Relaxed structures: amorphous Sb33As18Se49

A learned potential made each cell by melting and quenching, and DFT then relaxed it at 0 K.

A cell of the glass, with its volume free (As18Sb32Se48), relaxed in r2SCAN+rVV10:
98
Lattice="14.2585 0 0 0 14.2585 0 0 0 14.2585" pbc="T T T"
Se 6.957 9.674 0.128
Sb 9.312 13.808 0.223
Sb 9.877 3.702 0.251
Se 14.053 9.525 0.284
Se 6.898 5.687 0.368
Se 1.531 13.238 0.473
Sb 12.023 7.985 0.842
As 4.216 1.592 0.949
Se 13.282 5.733 0.958
As 12.114 2.61 1.214
Sb 0.874 2.87 1.207
Se 3.354 3.745 1.638
As 11.423 0.395 1.93
Se 4.636 12.048 1.909
Sb 2.729 10.23 1.959
Sb 8.205 8.629 2.073
Se 9.733 10.751 2.157
As 1.351 0.453 2.312
Se 8.53 2.938 2.336
Se 3.834 7.841 2.391
Se 5.483 1.061 2.93
Sb 0.892 6.183 2.97
Se 13.58 11.559 3.049
As 11.963 4.074 3.212
As 9.654 1.117 3.509
Sb 6.732 12.188 3.477
Se 0.086 3.652 3.72
Sb 13.461 14.015 3.903
As 6.655 9.581 4.042
Se 13.274 7.489 4.158
Sb 3.553 13.957 4.161
Se 6.552 5.964 4.252
Sb 10.651 10.025 4.499
Se 11.175 2.385 4.863
Sb 4.6 7.616 4.949
Se 2.284 9.719 4.895
Sb 4.257 3.587 5.117
Sb 8.814 6.791 5.326
Se 2.638 5.694 5.359
Sb 14.17 10.734 5.473
Se 10.934 12.434 5.482
Se 2.615 1.657 5.679
Se 5.619 12.908 5.73
As 8.327 9.407 5.79
Se 7.507 2.046 6.004
Se 0.834 13.078 6.14
Sb 13.623 7.206 6.826
Se 12.594 4.819 6.854
Sb 3.284 11.212 6.988
Se 11.287 8.365 7.146
Sb 9.383 3.097 7.477
Se 10.905 0.772 7.729
As 4.862 3.987 7.746
Se 8.049 6.01 7.677
As 6.025 1.819 7.933
Se 5.017 9.427 7.93
Sb 9.867 12.595 7.891
Se 1.291 9.959 8.454
Se 2.92 3.09 8.858
Se 2.616 6.52 8.915
Sb 10.302 6.623 8.966
Sb 0.326 12.433 9.096
Se 2.932 13.465 9.131
Se 14.117 1.142 9.184
Sb 13.643 4.354 9.266
Se 6.375 12.487 9.378
Se 7.784 2.533 9.519
Se 11.685 11.873 9.498
Se 13.6 6.997 9.933
Sb 3.441 8.754 9.904
As 9.53 8.843 10.205
Sb 11.734 0.863 10.373
Se 11.455 3.51 10.396
As 4.315 12.081 10.557
Sb 6.355 5.157 10.72
Sb 3.084 4.86 10.88
Sb 7.61 14.036 11.047
Sb 12.046 8.85 11.118
Se 5.834 7.707 11.251
Sb 1.276 1.223 11.42
Se 8.872 5.374 11.401
As 5.394 1.317 11.56
Se 0.697 12.021 11.743
Se 0.929 3.797 11.954
As 8.873 7.621 12.318
Sb 1.405 8.702 12.545
As 4.482 13.522 12.582
As 11.25 6.938 12.785
Se 10.33 12.294 12.796
Se 13.318 1.087 12.855
Se 9.546 1.671 12.897
Se 6.667 12.633 13.095
As 5.462 4.424 13.217
Se 2.306 6.492 13.351
Se 3.406 10.134 13.553
Sb 13.35 12.783 13.647
As 6.254 2.159 13.75
Sb 5.162 7.746 13.948

A cell of the glass, with its volume free (As18Sb34Se50), relaxed in r2SCAN+rVV10:
102
Lattice="14.5075 0 0 0 14.5075 0 0 0 14.5075" pbc="T T T"
Sb 9.837 1.534 0.058
Se 0.844 13.399 0.304
Se 7.547 6.175 0.409
Sb 3.941 9.505 0.688
As 9.976 5.79 0.79
Sb 0.601 5.79 0.938
Sb 12.706 13.348 0.898
As 3.133 1.815 1.132
Se 6.97 2.52 1.058
Se 1.406 9.218 1.294
Se 14.178 3.456 1.42
Se 10.096 8.726 1.72
Se 6.097 13.753 1.683
As 7.02 8.023 1.842
Sb 12.656 8.71 1.781
Se 9.622 12.976 1.758
As 3.465 4.083 2.018
Se 4.719 7.42 2.147
Se 11.335 1.915 2.16
Sb 6.082 4.122 2.87
As 9.336 4.683 3.005
Sb 6.194 11.475 2.963
Se 2.809 12.199 3.139
Se 13.283 6.372 3.176
Sb 4.215 14.414 3.36
As 8.93 11.383 3.45
Sb 9.853 0.439 3.803
Sb 8.62 7.079 3.946
Se 3.264 3.855 4.408
Sb 11.523 4.24 4.535
Sb 1.563 8.827 4.534
Se 12.18 13.97 4.489
Se 6.466 2.204 4.67
Se 14.151 10.603 4.796
As 14.38 6.886 5.245
Se 5.665 12.97 5.184
As 10.844 7.934 5.299
Se 5.231 9.387 5.27
Sb 0.887 4.304 5.459
Sb 11.236 11.668 5.546
Sb 3.595 11.371 5.598
Se 8.825 12.643 5.568
Se 10.322 2.324 5.929
Se 7.102 6.405 5.973
Se 10.998 5.9 6.548
Sb 3.775 6.742 6.493
Se 0.797 14.058 6.533
Sb 7.909 3.179 6.697
Se 9.758 9.35 6.802
Se 2.041 8.659 7.122
Se 3.974 1.256 7.348
Sb 12.905 0.54 7.43
Sb 0.069 11.205 7.357
As 7.543 0.626 7.5
Se 2.364 4.732 7.561
Sb 6.904 8.523 7.567
Se 13.248 3.363 7.81
Se 12.215 12.287 7.994
Se 13.116 8.99 8.354
Sb 14.47 6.681 8.604
Se 4.932 7.167 8.743
Se 3.91 12.34 8.656
Sb 2.254 14.417 8.727
Se 9.522 14.441 8.657
Se 5.784 3.754 9.282
Sb 5.68 1.136 9.388
Se 9.709 3.85 9.408
As 0.208 2.713 9.579
Se 8.097 7.222 9.649
As 8.656 10.892 9.842
Se 13.565 0.594 10.002
As 9.901 8.718 10.152
Se 1.728 7.555 10.27
Sb 10.229 1.591 10.552
As 6.342 10.354 10.555
Sb 3.085 10.738 10.566
Se 0.561 11.74 10.56
As 12.81 6.399 10.755
Sb 13.126 9.964 10.788
Sb 7.679 4.159 11.112
As 3.304 4.111 11.38
Se 2.981 1.785 11.565
Se 9.63 12.183 11.594
Se 7.84 1.58 11.716
Sb 13.546 4.001 11.708
As 14.473 7.852 11.91
Sb 6.259 12.4 12.327
Sb 6.607 8.486 12.5
Se 3.632 12.421 12.522
Se 9.843 8.416 12.562
As 1.328 4.659 12.94
Se 3.923 8.251 12.935
Se 4.964 4.373 13.152
Se 11.827 0.172 13.35
Se 10.26 3.981 13.641
Sb 5.085 1.832 13.804
Sb 9.559 10.714 13.809
Sb 0.856 11.024 13.861
Sb 1.034 2.197 13.989
As 6.902 10.608 14.248
Se 12.728 10.944 14.159
Se 12.881 6.898 14.429

A cell of the glass, with its volume free (As18Sb32Se48), relaxed in r2SCAN+rVV10:
98
Lattice="14.1907 0 0 0 14.1907 0 0 0 14.1907" pbc="T T T"
Se 5.239 7.863 0.129
As 0.318 0.605 0.185
Sb 0.583 4.489 0.423
Sb 7.381 9.419 0.613
As 10.566 0.038 0.682
As 9.797 5.751 0.686
Se 10.232 2.414 0.891
Se 6.577 3.925 0.871
Se 3.029 5.244 0.874
Se 3.415 10.908 1.193
Se 10.157 10.879 1.23
Se 3.445 1.153 1.371
Se 11.99 6.258 1.596
Sb 0.96 11.392 1.843
As 13.387 1.941 1.938
As 8.254 7.232 1.909
Se 6.794 12.945 2.101
As 11.481 9.441 2.676
Sb 12.25 13.836 2.727
Se 0.785 9.164 3.221
Sb 8.987 12.114 3.229
Sb 5.115 5.668 3.311
Se 6.178 9.396 3.36
As 9.725 7.998 3.674
Sb 5.05 11.821 3.782
Se 1.174 13.014 3.823
Sb 1.065 2.029 3.879
Sb 8.791 3.867 3.972
Se 0.402 4.598 4.184
Se 11.242 1.478 4.26
Se 4.157 3.565 4.529
As 8.248 9.805 4.564
Se 3.548 7.222 4.674
Se 11.612 10.813 4.695
Se 7.575 1.677 4.869
Se 7.249 5.72 4.99
Se 3.899 0.28 5.15
Sb 14.147 10.348 5.356
Sb 2.411 5.087 5.734
Se 10.593 4.32 5.785
Sb 9.657 0.407 5.982
Se 6.728 12.186 5.953
As 13.597 1.989 6.119
Se 3.375 10.437 6.12
Sb 2.327 12.843 6.506
Se 13.69 8.06 6.562
Se 13.079 13.835 6.683
Se 6.588 8.215 6.989
Sb 5.624 0.643 7.074
Se 10.235 7.804 7.144
As 9.506 2.763 7.327
Sb 5.538 5.356 7.342
Se 1.485 2.116 7.451
Sb 5.551 10.587 7.688
Se 13.461 5.151 8.017
As 12.025 9.141 7.98
Se 4.592 2.87 8.289
Se 4.055 13.274 8.725
Se 11.357 2.618 8.898
Se 7.601 5.132 8.89
Se 0.393 11.187 8.935
Sb 8.344 8.238 8.983
Se 8.382 10.886 8.989
Se 7.953 0.954 9.164
Se 11.093 12.982 9.245
Sb 13.641 13.616 9.239
Sb 1.156 3.992 9.307
As 4.13 6.635 9.578
Sb 11.511 5.642 9.703
Sb 1.61 7.797 9.727
Se 12.452 8.142 10.19
Sb 2.661 10.503 10.226
Sb 6.505 3.099 10.259
Se 5.572 8.299 10.523
Sb 10.035 1.225 10.747
Sb 6.798 12.447 10.744
Sb 3.067 0.733 10.786
As 13.781 2.633 11.065
Sb 10.627 11.356 11.287
Se 4.261 5.1 11.414
Se 5.375 0.81 11.939
Se 8.854 3.476 11.915
As 12.411 4.472 11.977
Se 1.839 8.897 12.051
Se 2.205 12.966 12.257
Sb 6.4 6.629 12.409
Se 5.489 10.956 12.391
Se 8.794 12.853 12.433
As 0.031 6.048 12.471
Se 8.711 8.677 12.498
As 10.26 6.846 12.666
Se 12.713 12.15 12.708
As 1.249 2.436 12.906
As 12.314 0.298 13.126
Sb 12.577 7.812 13.73
Sb 7.957 2.033 13.943
Sb 4.34 12.988 13.901
Sb 4.195 3.061 14.063

A cell of the glass, with its volume free (As18Sb34Se50), relaxed in r2SCAN+rVV10:
102
Lattice="14.4836 0 0 0 14.4836 0 0 0 14.4836" pbc="T T T"
Se 0.705 11.169 0.052
Sb 13.642 5.27 0.305
As 13.07 2.58 0.522
Sb 4.009 13.319 0.608
Se 9.479 3.16 0.74
Sb 8.813 0.679 1.104
Se 9.56 10.847 1.065
As 13.066 10.893 1.106
Sb 1.048 1.865 1.353
Se 3.975 10.147 1.407
Se 12.802 8.564 1.704
Se 6.403 12.843 1.751
As 3.452 4.24 1.911
Se 7.79 6.222 1.859
Se 3.82 6.525 1.892
As 11.185 14.126 1.903
Sb 10.331 8.916 2.63
As 12.032 1.872 2.666
Sb 5.592 2.589 2.669
Sb 1.787 9.797 2.803
Se 1.478 3.801 3.211
Sb 13.87 13.04 3.161
Se 11.729 5.883 3.268
Sb 5.279 11.217 3.435
Se 3.867 0.84 3.525
Se 7.37 9.699 3.542
Se 8.251 1.186 3.632
Sb 9.239 4.977 3.686
Sb 6.463 7.239 3.872
Se 1.793 12.189 3.926
Se 13.94 1.062 4.031
Sb 8.891 13.172 4.3
Se 3.301 8.659 4.575
Se 5.838 4.087 4.823
Sb 12.832 4.092 4.865
Se 10.954 10.199 4.948
Se 14.392 8.747 5.271
Sb 1.548 6.724 5.355
Se 8.613 6.836 5.367
Sb 12.576 12.166 5.67
Se 10.905 14.141 5.663
As 4.209 1.066 5.914
Se 10.618 3.344 6.051
As 3.988 3.507 6.223
Se 7.218 12.904 6.206
Sb 12.207 7.849 6.432
As 1.839 0.932 6.748
Se 13.769 5.465 6.871
As 5.136 9.044 6.923
Sb 8.365 10.483 7.074
Se 3.916 12.386 7.179
As 2.694 9.527 7.37
As 1.579 12.978 7.407
Sb 7.598 2.441 7.533
Se 4.748 6.749 7.646
As 2.357 7.088 7.903
Sb 13.145 1.835 7.982
Sb 10.732 4.912 8.209
Se 5.177 3.037 8.328
Se 9.466 8.016 8.319
Se 8.174 4.752 8.503
Se 13.102 9.156 8.482
Se 10.018 11.708 8.605
Se 12.875 13.85 8.658
Se 6.307 10.052 8.823
As 2.499 1.432 9.132
Se 11.35 2.767 9.632
Sb 4.359 11.825 9.732
Se 0.436 2.481 9.815
Se 2.731 9.784 9.786
As 2.005 13.558 9.785
Sb 8.601 0.922 9.878
Sb 10.865 9.479 9.859
Se 6.257 14.311 10.348
Sb 6.808 7.134 10.65
Sb 14.047 6.41 10.752
Se 3.245 5.291 10.885
Se 11.47 6.495 11.038
Sb 14.167 14.097 10.987
Sb 5.696 4.433 11.145
Se 13.459 11.469 11.25
Se 8.244 2.626 11.823
Se 8.066 10.914 11.811
Se 5.022 8.412 12.132
As 0.741 10.222 12.299
Se 14.255 4.371 12.406
Sb 6.965 13.2 12.609
Se 10.582 0.247 12.692
Sb 3.481 1.961 12.672
Se 8.463 7.302 12.709
Sb 10.664 2.876 12.88
As 14.441 7.94 12.941
Se 4.718 11.948 12.961
Se 1.752 0.138 13.268
Sb 3.511 6.291 13.357
Sb 11.829 7.395 13.574
Sb 7.072 9.314 13.638
Sb 11.318 11.28 13.586
Se 5.616 4.849 13.736
As 12.258 13.831 14.16
As 2.257 3.727 14.293
Se 5.276 1.059 14.388

A cell of the glass, with its volume free (As18Sb32Se48), relaxed in r2SCAN+rVV10:
98
Lattice="14.2259 0 0 0 14.2259 0 0 0 14.2259" pbc="T T T"
Sb 12.915 1.268 0.013
Se 0.901 11.289 0.08
Sb 8.968 3.212 0.166
As 2.043 5.797 0.282
Sb 2.477 1.087 0.414
Se 8.373 12.003 0.68
Se 5.016 0.789 0.947
Se 10.877 4.547 1.398
Sb 3.465 8.813 1.382
Se 7.479 6.206 1.818
Se 5.081 10.88 1.754
Sb 1.979 12.746 1.893
Sb 7.529 9.872 1.964
Sb 12.415 11.33 2.125
Sb 13.087 6.735 2.268
Se 11.018 1.18 2.782
Sb 3.448 4.401 2.803
Se 0.728 8.531 2.786
Se 2.352 1.988 2.912
Se 10.901 7.99 2.98
Se 13.898 13.24 2.992
Se 4.462 7.459 3.264
Sb 9.973 13.002 3.278
Se 7.499 0.231 3.358
Sb 9.558 5.7 3.381
Sb 8.806 2.427 3.535
As 13.991 3.611 3.722
As 5.812 3.565 3.927
Se 7.93 10.841 4.331
Sb 5.026 10.16 4.741
As 1.697 4.862 4.771
Se 12.27 4.862 4.94
Se 2.344 10.75 4.896
Sb 1.748 7.587 5.015
Se 13.965 1.744 5.304
Se 6.427 5.499 5.262
Se 5.079 12.766 5.304
As 13.402 10.195 5.35
Se 10.969 13.157 5.691
As 5.08 2.083 5.76
As 2.796 12.833 6.06
Se 8.933 2.538 6.154
Se 13.646 7.972 6.21
Sb 10.849 10.623 6.207
Sb 7.201 0.424 6.275
Sb 12.392 3.046 6.901
Sb 7.793 8.322 6.867
Se 10.305 7.082 6.955
Sb 2.179 3.068 7.128
As 14.063 11.67 7.236
Se 4.943 9.131 7.294
Sb 6.249 3.874 7.359
Se 3.812 5.082 7.824
Se 0.097 4.459 8.08
Se 8.492 10.465 8.177
As 5.355 11.277 8.341
As 1.498 10.294 8.526
Se 12.058 11.138 8.539
As 3.048 12.234 8.492
Se 13.395 0.597 8.597
Se 5.951 0.899 8.67
Se 9.665 0.449 8.963
Sb 9.543 5.824 9.023
Se 7.109 6.883 8.989
Se 2.603 1.822 9.538
Sb 12.951 7.981 9.804
Sb 11.674 13.534 10.141
Sb 7.55 13.624 10.054
Sb 0.128 2.223 10.45
Sb 3.06 4.652 10.487
Sb 7.959 9.418 10.581
Se 5.501 10.529 10.642
As 0.642 11.431 10.576
Se 11.423 3.24 10.874
Se 10.582 7.458 10.874
Se 5.427 3.712 11.11
Se 3.695 7.245 11.136
As 0.041 6.025 11.163
Se 9.505 11.492 11.419
Se 13.342 9.837 11.61
Se 3.356 13.626 12.061
Se 14.183 0.214 12.174
Se 7.23 0.788 12.246
Sb 2.703 11.109 12.358
Sb 10.575 1.507 12.596
Se 8.403 5.008 12.596
Sb 12.131 5.174 12.583
As 0.855 7.44 13.005
As 2.685 3.79 13.231
Se 7.041 8.339 13.251
As 5.143 4.109 13.424
Sb 5.643 13.269 13.351
Sb 4.467 6.782 13.507
As 9.991 10.739 13.642
Se 11.841 12.261 13.941
Se 13.834 3.683 14.003
As 8.753 6.892 14.104
Se 12.914 7.82 14.15

A cell of the glass, with its volume free (As18Sb34Se50), relaxed in r2SCAN+rVV10:
102
Lattice="14.3969 0 0 0 14.3969 0 0 0 14.3969" pbc="T T T"
Se 0.524 13.031 0.079
Se 0.623 2.656 0.307
Sb 9.556 8.796 0.259
Se 7.664 4.515 0.428
Sb 10.061 2.324 0.608
Se 4.07 3.325 0.736
Sb 5.822 12.37 0.773
Se 10.855 6.65 1.028
Se 11.876 0.485 1.226
Sb 6.36 2.388 1.548
Se 7.312 7.954 1.593
Se 12.414 10.264 1.639
Sb 4.528 5.729 1.71
Se 4.458 0.009 1.908
As 1.607 9.19 1.925
Sb 1.967 11.883 1.969
Se 8.769 11.497 2.216
Sb 13.718 1.869 2.48
Se 5.02 10.582 2.503
Se 12.45 4.196 2.574
Se 2.189 5.291 2.825
Sb 8.387 5.406 2.788
As 13.822 8.889 3.045
Sb 7.323 9.728 3.526
Se 0.084 12.768 3.596
Sb 10.938 11.02 3.708
As 7.783 14.387 3.666
Se 5.932 4.859 3.782
Se 9.39 3.038 3.87
As 2.906 8.473 4.203
Se 10.137 8.63 4.172
As 4.016 13.722 4.272
Sb 12.728 5.716 4.709
As 1.699 6.465 4.842
As 6.285 12.846 4.848
As 4.245 1.737 4.98
As 7.505 2.106 4.999
Se 1.959 2.483 5.01
Sb 13.99 10.729 5.051
As 9.795 13.94 5.078
Se 12.997 0.506 5.672
Se 2.161 10.126 5.718
Sb 6.79 7.001 6.047
Se 10.402 5.803 6.07
As 3.415 5.351 6.44
As 9.103 11.933 6.389
Se 13.637 4.032 6.491
Se 1.913 13.34 6.485
As 8.768 1.015 6.821
Sb 11.553 2.376 6.795
Sb 10.539 8.307 6.897
Sb 0.778 1.208 6.98
Se 13.955 8.03 7.095
Se 4.694 1.247 7.308
Se 7.452 4.716 7.302
Sb 6.977 13.488 7.338
Se 4.563 7.278 7.378
Se 8.02 8.627 7.705
Se 4.57 11.171 7.885
Se 10.8 12.156 8.076
Se 1.924 4.917 8.309
Sb 1.649 9.05 8.367
Sb 5.242 3.618 8.594
Sb 13.446 6.161 8.869
Sb 2.999 12.985 8.878
Se 0.692 11.392 9.08
Se 12.102 1.488 9.221
Se 11.034 7.102 9.515
Sb 10.124 14.205 9.598
Sb 8.091 5.905 9.713
Sb 6.409 11.307 9.908
As 7.022 2.09 10.014
Se 8.927 3.551 10.38
Sb 2.693 6.387 10.458
Se 0.374 7.745 10.654
Se 4.786 9.355 10.72
Se 5.703 5.62 10.841
Se 3.515 2.564 11.018
Sb 9.984 9.338 11.021
Se 5.667 13.448 10.996
Se 0.007 3.564 11.06
Se 0.684 14.279 11.134
Se 11.526 13.172 11.599
Sb 0.423 11.68 11.81
As 3.151 12.038 11.855
Sb 5.835 3.244 12.124
As 2.037 4.243 12.098
Se 8.698 7.529 12.386
Se 8.237 11.087 12.644
Se 11.915 9.343 12.755
Sb 13.325 1.882 12.898
As 8.869 0.864 12.96
Se 11.355 3.635 13.132
Sb 12.014 6.562 13.101
Sb 2.433 14.307 13.09
Sb 5.285 8.953 13.206
Se 3.18 7.348 13.423
Sb 0.936 8.748 13.642
Sb 9.893 12.838 13.591
Se 6.585 0.787 13.789
As 3.784 11.052 13.987
Se 14.317 6.492 14.346
